Relaxed crystal structures

K2Zn5Te6 (P-4m2), relaxed in r2SCAN+rVV10:
{"group": "P-4m2", "cell": {"a": 4.433, "c": 19.57}, "sites": [["Zn", "1a", 0, 0, 0], ["Zn", "2f", 0.5, 0.5, 0.1499], ["Zn", "2e", 0, 0, 0.2991], ["Te", "2g", 0, 0.5, 0.0749], ["Te", "2g", 0, 0.5, 0.7755], ["Te", "2g", 0, 0.5, 0.3775], ["K", "2g", 0, 0.5, 0.5639]]}

Tl2Zn5Te6 (P-4m2), relaxed in r2SCAN+rVV10:
{"group": "P-4m2", "cell": {"a": 4.297, "c": 20.672}, "sites": [["Zn", "1a", 0, 0, 0], ["Zn", "2f", 0.5, 0.5, 0.1473], ["Zn", "2e", 0, 0, 0.2945], ["Te", "2g", 0, 0.5, 0.0736], ["Te", "2g", 0, 0.5, 0.7792], ["Te", "2g", 0, 0.5, 0.3717], ["Tl", "2g", 0, 0.5, 0.5589]]}

Tl2Zn5Te6 (Pm), relaxed in r2SCAN+rVV10:
{"group": "Pm", "cell": {"a": 4.308, "b": 4.31, "c": 20.564, "beta": 92.38}, "sites": [["Zn", "1a", 0, 0, 0], ["Zn", "1b", 0.529, 0.5, 0.1477], ["Zn", "1b", 0.4695, 0.5, 0.8523], ["Zn", "1a", 0.0593, 0, 0.2953], ["Zn", "1a", 0.9496, 0, 0.7047], ["Te", "1b", 0.0144, 0.5, 0.0738], ["Te", "1a", 0.4853, 0, 0.9261], ["Te", "1b", 0.9551, 0.5, 0.7785], ["Te", "1a", 0.5443, 0, 0.2214], ["Te", "1b", 0.0671, 0.5, 0.3728], ["Te", "1a", 0.4313, 0, 0.6273], ["Tl", "1b", 0.9691, 0.5, 0.5577], ["Tl", "1a", 0.5687, 0, 0.4414]]}

K2Zn13Te14 (P-4m2), relaxed in r2SCAN+rVV10:
{"group": "P-4m2", "cell": {"a": 4.358, "c": 43.884}, "sites": [["Zn", "1a", 0, 0, 0], ["Zn", "2f", 0.5, 0.5, 0.0682], ["Zn", "2e", 0, 0, 0.1364], ["Zn", "2f", 0.5, 0.5, 0.2046], ["Zn", "2e", 0, 0, 0.2728], ["Zn", "2f", 0.5, 0.5, 0.341], ["Zn", "2e", 0, 0, 0.409], ["Te", "2g", 0, 0.5, 0.0341], ["Te", "2g", 0, 0.5, 0.8977], ["Te", "2g", 0, 0.5, 0.1705], ["Te", "2g", 0, 0.5, 0.7613], ["Te", "2g", 0, 0.5, 0.3069], ["Te", "2g", 0, 0.5, 0.625], ["Te", "2g", 0, 0.5, 0.4444], ["K", "2g", 0, 0.5, 0.528]]}

Cs2Zn5Te6 (P-4m2), relaxed in r2SCAN+rVV10:
{"group": "P-4m2", "cell": {"a": 4.467, "c": 20.456}, "sites": [["Zn", "1a", 0, 0, 0], ["Zn", "2f", 0.5, 0.5, 0.1419], ["Zn", "2e", 0, 0, 0.2831], ["Te", "2g", 0, 0.5, 0.0709], ["Te", "2g", 0, 0.5, 0.7874], ["Te", "2g", 0, 0.5, 0.3563], ["Cs", "2g", 0, 0.5, 0.5622]]}

Cs2Zn25Te26 (P-4m2), relaxed in r2SCAN+rVV10:
{"group": "P-4m2", "cell": {"a": 4.335, "c": 81.5}, "sites": [["Zn", "1a", 0, 0, 0], ["Zn", "2f", 0.5, 0.5, 0.037], ["Zn", "2e", 0, 0, 0.0739], ["Zn", "2f", 0.5, 0.5, 0.1109], ["Zn", "2e", 0, 0, 0.1478], ["Zn", "2f", 0.5, 0.5, 0.1848], ["Zn", "2e", 0, 0, 0.2218], ["Zn", "2f", 0.5, 0.5, 0.2587], ["Zn", "2e", 0, 0, 0.2957], ["Zn", "2f", 0.5, 0.5, 0.3326], ["Zn", "2e", 0, 0, 0.3696], ["Zn", "2f", 0.5, 0.5, 0.4066], ["Zn", "2e", 0, 0, 0.4434], ["Te", "2g", 0, 0.5, 0.0185], ["Te", "2g", 0, 0.5, 0.9446], ["Te", "2g", 0, 0.5, 0.0924], ["Te", "2g", 0, 0.5, 0.8706], ["Te", "2g", 0, 0.5, 0.1663], ["Te", "2g", 0, 0.5, 0.7967], ["Te", "2g", 0, 0.5, 0.2402], ["Te", "2g", 0, 0.5, 0.7228], ["Te", "2g", 0, 0.5, 0.3141], ["Te", "2g", 0, 0.5, 0.6489], ["Te", "2g", 0, 0.5, 0.3881], ["Te", "2g", 0, 0.5, 0.575], ["Te", "2g", 0, 0.5, 0.4623], ["Cs", "2g", 0, 0.5, 0.516]]}

K2Zn13Te14 (P-4m2), relaxed in r2SCAN:
{"group": "P-4m2", "cell": {"a": 4.381, "c": 44.2}, "sites": [["Zn", "1a", 0, 0, 0], ["Zn", "2f", 0.5, 0.5, 0.0681], ["Zn", "2e", 0, 0, 0.1363], ["Zn", "2f", 0.5, 0.5, 0.2044], ["Zn", "2e", 0, 0, 0.2726], ["Zn", "2f", 0.5, 0.5, 0.3407], ["Zn", "2e", 0, 0, 0.4086], ["Te", "2g", 0, 0.5, 0.0341], ["Te", "2g", 0, 0.5, 0.8978], ["Te", "2g", 0, 0.5, 0.1703], ["Te", "2g", 0, 0.5, 0.7615], ["Te", "2g", 0, 0.5, 0.3066], ["Te", "2g", 0, 0.5, 0.6253], ["Te", "2g", 0, 0.5, 0.444], ["K", "2g", 0, 0.5, 0.5286]]}

K2Zn13Te14 (Cmm2), relaxed in r2SCAN+rVV10:
{"group": "Cmm2", "cell": {"a": 8.634, "b": 8.634, "c": 22.678}, "sites": [["K", "4e", 0, 0.2481, 0], ["Zn", "2a", 0, 0, 0.1364], ["Zn", "2a", 0, 0, 0.4034], ["Zn", "2a", 0, 0, 0.6694], ["Zn", "2a", 0, 0, 0.8382], ["Zn", "2b", 0, 0.5, 0.1368], ["Zn", "2b", 0, 0.5, 0.404], ["Zn", "2b", 0, 0.5, 0.6723], ["Zn", "4c", 0.25, 0.25, 0.27], ["Zn", "4c", 0.25, 0.25, 0.5373], ["Zn", "4c", 0.25, 0.25, 0.8086], ["Te", "4d", 0.2504, 0, 0.3389], ["Te", "4d", 0.2506, 0, 0.0701], ["Te", "4d", 0.252, 0, 0.6062], ["Te", "4d", 0.2728, 0, 0.8782], ["Te", "4e", 0, 0.2442, 0.7404], ["Te", "4e", 0, 0.2493, 0.4725], ["Te", "4e", 0, 0.2497, 0.2054]]}

K2Zn13Te14 (P42/nmc), relaxed in r2SCAN+rVV10:
{"group": "P4_2/nmc", "origin": 1, "cell": {"a": 4.359, "c": 87.759}, "sites": [["Zn", "2a", 0, 0, 0], ["Zn", "4c", 0, 0, 0.5341], ["Zn", "4c", 0, 0, 0.0682], ["Zn", "4c", 0, 0, 0.6023], ["Zn", "4c", 0, 0, 0.1364], ["Zn", "4c", 0, 0, 0.6705], ["Zn", "4c", 0, 0, 0.2045], ["Te", "4d", 0, 0.5, 0.0171], ["Te", "4d", 0, 0.5, 0.9488], ["Te", "4d", 0, 0.5, 0.0853], ["Te", "4d", 0, 0.5, 0.8806], ["Te", "4d", 0, 0.5, 0.1535], ["Te", "4d", 0, 0.5, 0.8125], ["Te", "4d", 0, 0.5, 0.2222], ["K", "4d", 0, 0.5, 0.764]]}
